Relaxed point defects in YNiAl (P-62m)

Each is one defect in a periodic cell, named by the atoms that it adds and removes. Nearby atoms may have rearranged, and its site needn't be the most stable one. Unless it was free, the lattice is the bulk crystal's, which may come from another functional.

One interstitial H atom (Al6HNi6Y6), relaxed in r2SCAN with the lattice free:
19
Lattice="-3.483 -6.0327 0 6.966 0 0 0 0 7.8012" pbc="T T T"
Ni -0.005 -4.031 1.82
Al -2.673 -4.641 1.94
Al 0.801 -1.416 1.94
Al 5.34 -0.004 1.94
Ni 3.478 -2.02 1.97
Y -0.586 -6.005 3.882
Y 1.996 -3.547 3.882
Y -1.424 -2.54 3.882
Ni -0.005 -0.009 3.882
Al -2.673 -4.641 5.823
Ni 3.478 -2.02 5.793
Al 0.801 -1.416 5.823
Al 5.34 -0.004 5.823
Ni -0.005 -4.031 5.943
H -0.005 -4.031 7.782
Y 2.101 -3.528 7.782
Y 5.472 -2.459 7.782
Y 2.861 -0.074 7.782
Ni -0.005 -0.009 7.782
